Relaxed point defects in Ba3ZrPtS4Se2 (Cc)

Each is one defect in a periodic cell, named by the atoms that it adds and removes. Nearby atoms may have rearranged, and its site needn't be the most stable one. Unless it was free, the lattice is the bulk crystal's, which may come from another functional.

Na in place of one Ba atom (Ba17NaPt6S24Se12Zr6, charge -1), relaxed in r2SCAN:
66
Lattice="-6.4472 -6.3038 8.3269 6.4472 -6.3038 -8.3269 10.7408 0 8.3857" pbc="T T T"
S 7.988 -7.15 -4.537
S 4.416 -5.368 -3.578
Na 9.426 -5.437 -2.848
Se 2.555 -8.67 -2.516
Ba 5.984 -7.634 -2.078
Se 3.374 -2.431 -1.535
Ba 13.572 -5.665 -1.225
Ba 2.193 -5.626 -1.222
S 1.759 -11.661 -0.494
S 7.425 -5.357 -0.508
S 10.907 -4.236 -0.355
S 5.246 -10.446 -0.345
Zr 8.645 -3.208 0.026
Zr 2.967 -9.465 0.125
S 0.56 -8.332 0.169
S 4.05 -7.214 0.595
Ba 9.291 -7.018 1.233
Ba 3.581 -0.696 1.35
Se 7.933 -10.242 1.635
Se 2.199 -3.876 1.671
Pt 5.472 -10.39 2.033
Pt -0.255 -4.093 2.027
Pt 11.184 -4.113 2.032
Ba -0.12 -11.265 2.145
Ba 5.569 -4.963 2.106
Se 8.76 -3.861 2.618
Se 3.066 -10.13 2.686
Ba 1.809 -6.938 2.936
Ba 13.278 -6.971 2.988
S 7.102 -7.269 3.637
S -0.883 -8.422 3.802
S 10.573 -8.43 3.849
S 4.972 -2.246 3.82
Zr 8.269 -9.469 4.247
Zr -3.163 -9.433 4.231
Zr 2.654 -3.074 4.31
S 5.909 -10.629 4.358
S 11.649 -4.279 4.366
S 0.22 -4.223 4.352
S 3.694 -5.41 4.76
Ba 8.906 -5.578 5.432
Ba -2.544 -5.543 5.425
Se 1.796 -8.692 5.775
Se 7.611 -2.39 5.826
Pt -0.65 -8.492 6.176
Pt 10.836 -8.503 6.224
Ba 5.176 -7.714 6.239
Pt 5.137 -2.235 6.192
Ba 10.93 -1.334 6.32
Se 8.401 -8.764 6.805
Se 2.745 -2.531 6.871
Ba 1.474 -5.659 7.101
S 6.752 -5.357 7.813
S 10.239 -4.189 8.035
Zr 7.957 -3.164 8.436
S -0.174 -8.305 8.503
S 5.587 -2.028 8.535
S 3.35 -7.264 8.915
S 9.066 -0.917 8.967
Ba 8.544 -7.054 9.605
Se 7.198 -10.235 9.99
Ba 4.832 -4.949 10.405
Se 8.051 -3.873 10.991
Ba 1.14 -6.985 11.276
S 6.386 -7.246 12.005
S 2.996 -5.374 13.107

Na in place of one Ba atom (Ba17NaPt6S24Se12Zr6, charge +1), loosely relaxed in r2SCAN:
66
Lattice="-6.4472 -6.3038 8.3269 6.4472 -6.3038 -8.3269 10.7408 0 8.3857" pbc="T T T"
S 7.826 -7.249 -4.698
S 4.438 -5.421 -3.63
Ba 9.696 -5.619 -2.851
Se 2.585 -8.686 -2.527
Ba 5.936 -7.657 -2.053
Se 3.447 -2.454 -1.551
Ba 2.214 -5.635 -1.203
S 1.713 -11.688 -0.489
S 7.484 -5.346 -0.487
S 5.23 -10.515 -0.318
S 10.988 -4.252 -0.26
Zr 2.971 -9.477 0.096
Zr 8.732 -3.19 0.143
S 0.585 -8.352 0.218
S 4.076 -7.245 0.614
Ba 9.255 -7.056 1.293
Ba 3.574 -0.737 1.279
Se 7.925 -10.222 1.641
Se 2.211 -3.907 1.625
Pt -0.256 -4.057 1.994
Ba -0.092 -11.173 2.137
Pt 5.475 -10.391 2.051
Ba 5.61 -4.949 2.112
Pt 11.227 -4.089 2.106
Se 3.057 -10.153 2.664
Se 8.801 -3.776 2.758
Ba 13.182 -6.937 2.947
Ba 1.863 -6.956 2.956
S 7.119 -7.269 3.643
S -0.796 -8.444 3.828
S 10.583 -8.389 3.915
S 4.885 -2.046 4.002
Zr -3.069 -9.481 4.222
Zr 8.312 -9.511 4.278
S 0.201 -4.282 4.324
Zr 2.579 -3.145 4.251
S 5.937 -10.581 4.384
S 11.712 -4.254 4.425
S 3.727 -5.343 4.761
Ba 9.042 -5.716 5.411
Ba -2.525 -5.57 5.435
Se 1.879 -8.72 5.838
Se 7.46 -1.965 6.116
Ba 11.055 -1.36 6.123
Pt -0.577 -8.52 6.203
Ba 5.174 -7.753 6.164
Pt 10.878 -8.526 6.276
Pt 5.056 -2.196 6.413
Se 8.439 -8.768 6.816
Se 2.628 -2.503 6.823
Na 7.094 -11.343 7.079
Ba 1.485 -5.676 7.117
S 6.767 -5.47 7.706
S 8.425 -0.961 7.901
S 10.224 -4.088 8.009
S -0.128 -8.338 8.537
Zr 7.826 -3.444 8.467
S 5.419 -2.315 8.738
S 3.379 -7.251 8.926
Ba 8.575 -7.145 9.614
Se 7.251 -10.301 9.983
Ba 4.802 -5.015 10.48
Se 8.088 -3.765 10.995
Ba 1.084 -6.903 11.259
S 6.49 -7.262 11.954
S 3.013 -5.385 13.064

Na in place of one Ba atom (Ba17NaPt6S24Se12Zr6, atomic moments summing to 0.7 μB), relaxed in r2SCAN:
66
Lattice="-6.4472 -6.3038 8.3269 6.4472 -6.3038 -8.3269 10.7408 0 8.3857" pbc="T T T"
S 7.983 -7.175 -4.524
S 4.419 -5.369 -3.588
Na 9.343 -5.384 -2.842
Se 2.56 -8.676 -2.52
Ba 5.956 -7.638 -2.074
Se 3.381 -2.438 -1.535
Ba 2.196 -5.635 -1.228
Ba 13.559 -5.65 -1.226
S 1.763 -11.662 -0.486
S 7.435 -5.368 -0.519
S 5.245 -10.446 -0.359
S 10.903 -4.236 -0.36
Zr 8.644 -3.206 0.028
Zr 2.969 -9.464 0.118
S 0.565 -8.334 0.167
S 4.056 -7.217 0.603
Ba 9.293 -7.028 1.246
Ba 3.592 -0.694 1.343
Se 7.95 -10.227 1.625
Se 2.203 -3.885 1.657
Pt 5.493 -10.393 2.014
Pt -0.25 -4.087 2.02
Pt 11.188 -4.13 2.028
Ba -0.121 -11.259 2.137
Ba 5.578 -4.972 2.105
Se 8.779 -3.872 2.624
Se 3.093 -10.144 2.682
Ba 1.815 -6.954 2.937
Ba 13.282 -6.973 2.993
S 7.109 -7.269 3.642
S -0.877 -8.423 3.805
S 10.589 -8.449 3.849
S 4.957 -2.244 3.815
Zr -3.156 -9.431 4.233
S 5.936 -10.633 4.332
Zr 8.289 -9.468 4.258
S 0.218 -4.24 4.344
Zr 2.64 -3.11 4.272
S 11.657 -4.29 4.361
S 3.696 -5.407 4.791
Ba -2.549 -5.552 5.425
Ba 8.926 -5.595 5.44
Se 1.798 -8.7 5.772
Se 7.585 -2.393 5.819
Pt -0.646 -8.506 6.178
Pt 10.842 -8.512 6.222
Pt 5.132 -2.222 6.187
Ba 5.192 -7.717 6.253
Ba 10.942 -1.334 6.322
Se 8.412 -8.773 6.811
Se 2.761 -2.495 6.836
Ba 1.454 -5.674 7.1
S 6.767 -5.355 7.809
S 10.251 -4.172 8.029
Zr 7.968 -3.17 8.446
S -0.174 -8.319 8.506
S 5.584 -2.04 8.531
S 3.344 -7.272 8.918
S 9.049 -0.91 8.954
Ba 8.559 -7.053 9.612
Se 7.186 -10.223 9.982
Ba 4.836 -4.96 10.409
Se 8.058 -3.874 10.993
Ba 1.136 -6.985 11.261
S 6.383 -7.256 11.998
S 2.992 -5.39 13.111

Na in place of one Ba atom (Ba17NaPt6S24Se12Zr6, charge +3), loosely relaxed in r2SCAN:
66
Lattice="-6.4472 -6.3038 8.3269 6.4472 -6.3038 -8.3269 10.7408 0 8.3857" pbc="T T T"
S 7.626 -7.199 -4.816
Zr 3.393 -3.227 -4.088
S 4.45 -5.38 -3.503
Ba 9.555 -5.523 -2.91
Se 2.549 -8.72 -2.537
Ba 5.846 -7.685 -1.894
Se 3.378 -2.398 -1.575
Ba 2.121 -5.594 -1.202
S 1.461 -11.608 -0.488
S 7.446 -5.353 -0.532
S 5.077 -10.555 -0.303
S 10.94 -4.245 -0.326
Zr 2.77 -9.506 0.07
Zr 8.664 -3.16 0.085
S 0.508 -8.184 0.165
S 12.099 -8.21 0.262
S 3.982 -7.264 0.62
Ba 9.281 -6.985 1.265
Se 7.887 -10.191 1.576
Se 2.274 -3.954 1.686
S 0.211 -1.419 1.806
Pt 5.436 -10.418 2.041
Ba 5.598 -4.952 2.007
Pt 11.225 -4.134 2.045
Pt -0.206 -3.738 2.039
Na -0.046 -10.856 2.185
Se 3.004 -10.233 2.619
Se 8.795 -3.828 2.648
Ba 1.851 -7.06 2.945
Ba 13.291 -6.987 3.112
S 7.062 -7.246 3.605
S -0.866 -8.381 3.798
S 10.553 -8.425 3.859
S 4.818 -2.027 3.922
Zr 8.229 -9.432 4.177
Zr 2.707 -3.346 4.295
S 5.879 -10.601 4.38
S 11.694 -4.291 4.368
S 0.195 -4.125 4.395
S 3.737 -5.433 4.8
Ba 8.986 -5.659 5.351
Ba -2.587 -5.568 5.351
Se 1.816 -8.687 5.795
Se 7.68 -2.258 5.836
Ba 11.022 -1.36 6.036
Pt -0.638 -8.505 6.174
Pt 10.839 -8.496 6.228
Ba 5.132 -7.866 6.154
Pt 5.215 -2.177 6.258
Se 2.758 -2.329 6.733
Se 8.397 -8.735 6.752
Ba 7.228 -11.808 7.089
Ba 1.386 -5.67 7.138
S 6.572 -5.533 7.683
S 10.109 -3.817 8.076
Zr 7.54 -3.459 8.159
S -0.181 -8.337 8.503
S 3.331 -7.249 8.891
Ba -2.976 -7.009 9.506
Ba 8.42 -7.227 9.581
Se 7.264 -10.397 10.017
Ba 4.765 -5.004 10.512
Se 8.089 -3.802 10.794
Ba 1.046 -6.944 11.22
S 6.397 -7.283 11.902
S 2.932 -5.361 13.06

Na in place of one Ba atom (Ba17NaPt6S24Se12Zr6, charge +2, atomic moments summing to 0.7 μB), loosely relaxed in r2SCAN:
66
Lattice="-6.4472 -6.3038 8.3269 6.4472 -6.3038 -8.3269 10.7408 0 8.3857" pbc="T T T"
S 7.66 -7.3 -4.657
Zr 3.4 -3.221 -4.096
S 4.474 -5.356 -3.499
Ba 9.549 -5.511 -2.929
Se 2.562 -8.666 -2.554
Ba 5.855 -7.697 -1.902
Se 3.378 -2.394 -1.58
Ba 2.139 -5.591 -1.204
S 1.554 -11.605 -0.616
S 7.444 -5.35 -0.527
S 5.098 -10.534 -0.314
S 10.92 -4.238 -0.328
Zr 2.772 -9.516 0.042
S 0.506 -8.208 0.146
Zr 8.634 -3.145 0.079
S 12.126 -8.19 0.258
S 3.985 -7.257 0.606
Ba 3.354 -0.705 1.211
Ba 9.294 -6.982 1.268
Se 7.886 -10.188 1.588
Se 2.272 -3.911 1.668
Pt 5.431 -10.412 2.033
Ba 5.575 -4.958 2.022
Pt 11.231 -4.132 2.04
Pt -0.218 -3.856 2.033
S 0.005 -1.338 2.044
Na -0.054 -10.861 2.205
Se 2.984 -10.23 2.598
Se 8.796 -3.829 2.644
Ba 1.831 -7.027 2.913
Ba 13.373 -6.991 3.089
S 7.085 -7.246 3.616
S -0.858 -8.39 3.791
S 10.584 -8.428 3.834
S 4.82 -2.046 3.921
Zr 8.267 -9.424 4.192
Zr 2.664 -3.338 4.284
S 5.891 -10.591 4.371
S 11.708 -4.298 4.358
S 0.2 -4.223 4.383
S 3.722 -5.441 4.788
Ba 9.012 -5.649 5.349
Ba -2.6 -5.544 5.344
Se 1.811 -8.682 5.788
Se 7.704 -2.245 5.84
Ba 11.031 -1.374 6.047
Ba 5.125 -7.859 6.142
Pt -0.642 -8.509 6.172
Pt 10.84 -8.493 6.206
Pt 5.238 -2.175 6.255
Se 2.787 -2.33 6.741
Se 8.404 -8.728 6.763
Ba 7.211 -11.804 7.083
Ba 1.383 -5.661 7.138
S 6.561 -5.531 7.671
S 10.098 -3.899 8.064
Zr 7.555 -3.469 8.162
S -0.21 -8.325 8.508
S 3.324 -7.247 8.892
Ba 8.467 -7.156 9.594
Se 7.268 -10.374 10.002
Ba 4.767 -5.015 10.518
Se 8.059 -3.828 10.779
Ba 1.03 -6.934 11.221
S 6.399 -7.286 11.898
S 2.939 -5.368 13.073
